Relaxed surfaces of Rb2Ba2O3 (R-3m)

Miller indices refer to the conventional cell with roughly a = 4.0 Å, c = 37.3 Å. A slab's termination, or an adsorbate's site, needn't be the most stable one. Unless it was free, the lattice is the bulk crystal's, which may come from another functional.

A (0001) slab (2 Ba, 3 O and 2 Rb atoms), relaxed in r2SCAN:
7
Lattice="3.9889 0 0 -1.9945 3.4545 0 0 0 24.9563" pbc="T T F"
Rb 0 0 7.942
O 1.994 1.152 9.351
Ba 0 2.303 10.902
O 0 0 12.478
Ba 1.994 1.152 14.055
O 0 2.303 15.606
Rb 0 0 17.015
